Relaxed surfaces of SiCu2S3 (Cc)

Miller indices refer to the conventional cell with roughly a = 6.3 Å, b = 11.2 Å, c = 6.3 Å, beta = 107.5°. A slab's termination, or an adsorbate's site, needn't be the most stable one. Unless it was free, the lattice is the bulk crystal's, which may come from another functional.

A (010) slab (8 Cu, 12 S and 4 Si atoms), relaxed in r2SCAN:
24
Lattice="6.3067 0 0 1.9738 5.9706 0 0 0 23.5622" pbc="T T F"
S 3.047 2.136 6.855
S 7.162 5.345 6.98
Si 3.478 0.295 7.722
Cu 1.297 3.269 7.684
Cu 4.01 2.737 8.818
S 4.077 5.137 8.83
Cu 8.216 5.918 8.932
S 6.249 2.243 9.154
Cu 5.017 5.966 10.725
S 3.019 2.283 10.882
Si 0.991 2.835 10.87
S 7.202 5.078 10.91
S 6.215 2.093 12.652
S 4.006 5.268 12.68
Si 1.978 5.82 12.693
Cu 4.03 2.981 12.837
S 7.236 5.228 14.408
Cu 7.229 2.933 14.631
S 3.09 2.152 14.733
Cu 4.997 5.722 14.745
Si 4.465 3.28 15.84
Cu 0.31 0.284 15.878
S 6.175 2.36 16.582
S 4.034 5.122 16.707

A (010) slab with H added as an adsorbate (8 Cu, 1 H, 12 S and 4 Si atoms, net moment 0.7 μB), relaxed in r2SCAN with the first 12 atoms held:
25
Lattice="1.9738 5.9706 0 -6.3067 0 0 0 0 23.5622" pbc="T T F"
S -3.26 2.136 5.605
S 0.855 5.345 5.73
Cu -5.01 3.269 6.434
Si -2.829 0.295 6.472
Cu -2.297 2.737 7.568
S -2.23 5.137 7.58
Cu 1.91 5.918 7.682
S -0.058 2.243 7.904
Cu -1.29 5.966 9.475
S -3.287 2.283 9.632
Si -5.316 2.835 9.62
S 0.895 5.078 9.66
S -0.079 2.112 11.41
S -2.288 5.276 11.434
Si -4.319 5.841 11.449
Cu -2.242 3.008 11.521
S 0.918 5.265 13.183
S -3.199 2.263 13.396
Cu -1.273 5.965 13.426
Cu 0.967 3.004 13.475
Cu -5.997 0.254 14.717
Si -2.198 2.993 15.167
S -0.168 2.348 15.297
S -2.185 5.126 15.31
H -2.962 2.435 16.303

A (010) slab with H added as an adsorbate (8 Cu, 1 H, 12 S and 4 Si atoms, net moment 1 μB), relaxed in HSE06+D4 with the first 12 atoms held:
25
Lattice="1.9738 5.9706 0 -6.3067 0 0 0 0 23.5622" pbc="T T F"
S -3.26 2.136 5.605
S 0.855 5.345 5.73
Cu -5.01 3.269 6.434
Si -2.829 0.295 6.472
Cu -2.297 2.737 7.568
S -2.23 5.137 7.58
Cu 1.91 5.918 7.682
S -0.058 2.243 7.904
Cu -1.29 5.966 9.475
S -3.287 2.283 9.632
Si -5.316 2.835 9.62
S 0.895 5.078 9.66
S -0.101 2.089 11.363
S -2.304 5.252 11.397
Si -4.3 5.835 11.405
Cu -2.268 2.972 11.542
S 0.944 5.271 13.14
Cu 0.882 2.977 13.313
S -3.279 2.186 13.384
Cu -1.281 5.871 13.361
Cu -6.02 0.223 14.741
Si -2.302 2.894 15.116
S -0.252 2.315 15.183
S -2.255 5.021 15.236
H -3.002 2.351 16.301

A (010) slab (8 Cu, 12 S and 4 Si atoms), relaxed in HSE06+D4 with the first 12 atoms held:
24
Lattice="1.9738 5.9706 0 -6.3067 0 0 0 0 23.5622" pbc="T T F"
S -3.26 2.136 5.605
S 0.855 5.345 5.73
Cu -5.01 3.269 6.434
Si -2.829 0.295 6.472
Cu -2.297 2.737 7.568
S -2.23 5.137 7.58
Cu 1.91 5.918 7.682
S -0.058 2.243 7.904
Cu -1.29 5.966 9.475
S -3.287 2.283 9.632
Si -5.316 2.835 9.62
S 0.895 5.078 9.66
S -0.089 2.092 11.375
S -2.311 5.292 11.421
Si -4.323 5.833 11.411
Cu -2.265 3.007 11.53
S 0.916 5.259 13.103
Cu 0.939 2.972 13.324
Cu -1.287 5.887 13.413
S -3.199 2.227 13.464
Cu -6 0.257 14.604
Si -1.854 3.254 14.653
S -0.117 2.367 15.301
S -2.206 5.137 15.396
